Relaxed structures: amorphous SiO2/HfO2 with an oxide layer of 75% Be and 25% Ba

Each slab has the added oxide between SiO2 below and HfO2 above. Learned potentials melted, quenched and relaxed it. DFT then relaxed only its middle, for up to 12 steps.

A slab (Ba2Be6Hf24O104Si24), relaxed in r2SCAN:
160
Lattice="10.5 0 0 0 10.5 0 0 0 28" pbc="T T F"
O 0.847 8.879 5.003
O 0.932 1.259 5.218
O 0.265 6.257 5.33
O 2.784 7.264 5.345
Si 1.23 7.497 5.773
O 1.045 3.868 5.923
Si 0.783 10.255 5.854
O 8.918 4.305 5.992
O 5.348 8.243 5.955
O 4.71 5.647 6.083
Si 10.377 4.962 6.236
Si 4.135 7.156 6.202
Si 1.398 2.364 6.347
O 9.794 10.191 6.45
O 8.168 1.87 6.573
O 2.973 2.084 6.649
O 4.761 0.127 6.739
O 6.418 3.913 6.77
Si 7.937 3.423 6.947
O 2.071 10.156 6.872
Si 5.804 9.42 7.023
O 7.31 9.97 6.955
Si 8.584 0.428 7.197
Si 3.33 0.616 7.279
Si 5.347 4.935 7.398
O 1.03 7.616 7.402
O 0.608 2.029 7.728
O 10.328 5.417 7.799
O 3.703 7.353 7.761
O 4.253 4.157 8.308
O 5.888 6.121 8.42
O 8.192 3.64 8.52
O 5.713 8.797 8.527
Si 0.256 6.779 8.567
O 9.165 0.664 8.719
Si 4.938 7.411 8.817
O 3.46 0.611 8.886
O 9.301 7.341 9.098
Si 10.427 1.617 9.155
Si 3.697 3.979 9.812
O 2.312 4.78 9.82
O 1.093 6.867 9.941
O 1.094 0.885 9.993
O 9.937 2.868 10.101
Si 8.53 3.694 10.057
Si 2.68 1.077 10.219
O 3.29 2.551 10.377
O 4.555 7.164 10.361
Si 8.657 6.976 10.535
O 8.518 5.252 10.653
O 7.291 7.835 10.701
O 7.397 2.843 10.834
O 7.551 0.074 10.921
O 4.697 4.634 10.92
Si 1.657 5.725 10.947
O 5.274 9.424 11.262
Si 6.864 9.192 11.492
O 3.114 0.301 11.569
Si 4.405 6.087 11.57
Si 7.159 1.476 11.671
O 0.605 4.991 11.863
O 9.479 7.28 11.883
O 2.822 6.297 11.967
O 5.587 1.376 12.095
Si 4.587 0.069 12.181
O 0.404 1.533 12.76
Hf 9.528 5.551 12.936
O 8.111 1.577 12.962
O 5.167 6.204 12.994
O 7.078 9.177 13.104
Si 9.564 2.036 13.491
O 7.671 5.851 13.736
O 4.606 10.022 13.705
O 9.456 3.642 13.788
Be 0.807 0.744 14.018
Be 6.115 9.898 14.123
Si 6.162 5.72 14.276
O 10.216 6.138 14.671
Ba 3.312 7.952 14.698
O 1.787 10.322 14.657
O 9.858 1.097 14.846
O 5.931 4.239 14.922
Ba 8.834 8.7 14.995
O 5.794 6.837 15.408
O 6.604 10.306 15.476
Hf 9.534 4.623 15.851
Be 2.385 0.055 15.996
Be 9.746 2.018 16.134
O 0.431 3.203 16.108
O 8.334 2.86 16.213
Hf 6.425 3.488 16.747
O 7.733 5.29 16.91
O 2.422 9.26 16.93
O 2.221 1.285 16.981
Be 1.61 2.785 16.993
O 7.41 8.464 17.246
O 5.276 1.727 17.301
O 4.846 8.504 17.287
O 10.139 8.705 17.395
Hf 6.088 10.19 17.356
O 9.977 1.265 17.466
O 5.084 4.992 17.468
O 10.296 5.445 17.512
Hf 6.127 6.828 17.524
Hf 0.768 10.288 17.914
O 2.472 3.49 18.069
Be 0.657 6.482 18.33
O 2.207 6.703 18.463
O 7.563 0.07 18.644
Hf 3.654 1.638 18.724
O 7.423 3.365 18.666
Hf 3.39 8.607 18.746
Hf 3.587 5.026 18.837
Hf 8.715 8.57 18.827
Hf 8.686 1.79 18.929
Hf 8.722 5.093 18.872
O 7.509 6.757 19.068
O 4.744 10.338 19.133
O 4.703 6.875 19.253
O 2.242 10.339 19.252
O 4.579 3.297 19.435
O 9.903 3.388 19.39
O 10.067 6.907 19.389
O 9.95 10.27 19.448
O 3.548 1.603 20.984
O 8.796 1.601 20.981
O 3.543 5.095 20.986
O 8.793 5.095 20.988
O 3.547 8.594 20.987
O 8.795 8.592 20.986
O 0.821 1.597 21.181
O 6.072 1.596 21.176
O 0.819 5.096 21.189
O 6.07 5.095 21.183
O 0.821 8.594 21.184
O 6.071 8.595 21.181
Hf 4.955 3.345 21.469
Hf 10.206 3.346 21.473
Hf 4.956 6.843 21.47
Hf 10.206 6.845 21.476
Hf 4.959 10.346 21.47
Hf 10.209 10.346 21.468
Hf 2.293 1.596 22.568
Hf 7.543 1.596 22.565
Hf 2.292 5.094 22.573
Hf 7.541 5.094 22.571
Hf 2.292 8.594 22.571
Hf 7.541 8.594 22.569
O 3.584 3.345 22.943
O 8.835 3.344 22.945
O 3.583 6.845 22.941
O 8.833 6.845 22.946
O 3.586 10.348 22.94
O 8.835 10.348 22.935
O 1.143 3.344 23
O 6.394 3.344 22.994
O 1.143 6.848 23.004
O 6.393 6.846 22.997
O 1.146 10.346 22.994
O 6.396 10.347 22.994
